Relaxed crystal structures

Ga3Cl7 (Pna21), relaxed in r2SCAN+rVV10:
{"group": "Pna2_1", "cell": {"a": 11.651, "b": 8.669, "c": 10.449}, "sites": [["Ga", "4a", 0.0957, 0.1375, 0], ["Ga", "4a", 0.1151, 0.6217, 0.1086], ["Ga", "4a", 0.1757, 0.0741, 0.3449], ["Cl", "4a", 0.0012, 0.8067, 0.1619], ["Cl", "4a", 0.0177, 0.1798, 0.2799], ["Cl", "4a", 0.0324, 0.4555, -0.0176], ["Cl", "4a", 0.1541, 0.8712, 0.4649], ["Cl", "4a", 0.2162, 0.5235, 0.2584], ["Cl", "4a", 0.2064, 0.5449, 0.6886], ["Cl", "4a", 0.2427, 0.7521, -0.0222]]}

AgGaCl4 (P-42c), relaxed in r2SCAN+rVV10:
{"group": "P-42c", "cell": {"a": 5.489, "c": 10.985}, "sites": [["Ag", "2e", 0, 0, 0], ["Ga", "2b", 0.5, 0, 0.25], ["Cl", "8n", 0.2822, 0.2474, 0.1377]]}

GaCl3 (R-3), relaxed in r2SCAN+rVV10:
{"group": "R-3", "cell": {"a": 6.006, "c": 17.48}, "sites": [["Ga", "6c", 0, 0, 0.3335], ["Cl", "18f", 0.6457, 0.0005, 0.0775]]}

GaCl3 (P-31m), relaxed in r2SCAN+rVV10:
{"group": "P-31m", "cell": {"a": 5.999, "c": 5.898}, "sites": [["Ga", "2c", "1/3", "2/3", 0], ["Cl", "6k", 0.6466, 0, 0.2293]]}

GaAlCl6 (P-31m), relaxed in r2SCAN+rVV10:
{"group": "P-31m", "cell": {"a": 5.955, "c": 11.77}, "sites": [["Ga", "2c", "1/3", "2/3", 0], ["Al", "2d", "1/3", "2/3", 0.5], ["Cl", "6k", 0.6486, 0, 0.1153], ["Cl", "6k", 0.6424, 0, 0.6122]]}

AgGaCl4 (P21/c), relaxed in r2SCAN+rVV10:
{"group": "P2_1/c", "cell": {"a": 7.066, "b": 6.473, "c": 13.211, "beta": 91.32}, "sites": [["Ag", "4e", 0.1776, 0.0089, 0.3544], ["Ga", "4e", 0.2842, 0.1948, 0.5981], ["Cl", "4e", 0.0459, 0.1536, 0.1748], ["Cl", "4e", 0.1979, 0.6272, 0.0743], ["Cl", "4e", 0.3172, 0.1662, 0.9497], ["Cl", "4e", 0.4658, 0.727, 0.8043]]}

GaCl2F (Immm), relaxed in r2SCAN:
{"group": "Immm", "cell": {"a": 3.849, "b": 3.383, "c": 12.325}, "sites": [["Ga", "2a", 0, 0, 0], ["F", "2b", 0, 0.5, 0.5], ["Cl", "4j", 0.5, 0, 0.3679]]}

GaCl2F (P-1), relaxed in r2SCAN+rVV10:
{"group": "P-1", "cell": {"a": 5.238, "b": 5.239, "c": 12.316, "alpha": 77.64, "beta": 90.13, "gamma": 90.08}, "sites": [["Ga", "1a", 0, 0, 0], ["Ga", "1e", 0.5, 0.5, 0], ["Ga", "2i", 0.2491, 0.0975, 0.3064], ["F", "2i", 0.192, 0.311, -0.0061], ["F", "2i", 0.6914, 0.1917, -0.0006], ["Cl", "2i", -0.0044, 0.9047, 0.1932], ["Cl", "2i", 0.5007, 0.4052, 0.1932], ["Cl", "2i", 1.0024, 0.3054, 0.3919], ["Cl", "2i", 0.4967, 0.8035, 0.3919]]}

GaCl2F (Ama2), relaxed in r2SCAN+rVV10:
{"group": "Ama2", "cell": {"a": 5.522, "b": 12.843, "c": 6.434}, "sites": [["Ga", "4b", 0.25, 0.0893, 0.073], ["F", "4a", 0, 0, -0.0179], ["Cl", "4b", 0.25, 0.09, 0.3982], ["Cl", "4b", 0.25, 0.2195, 0.8767]]}
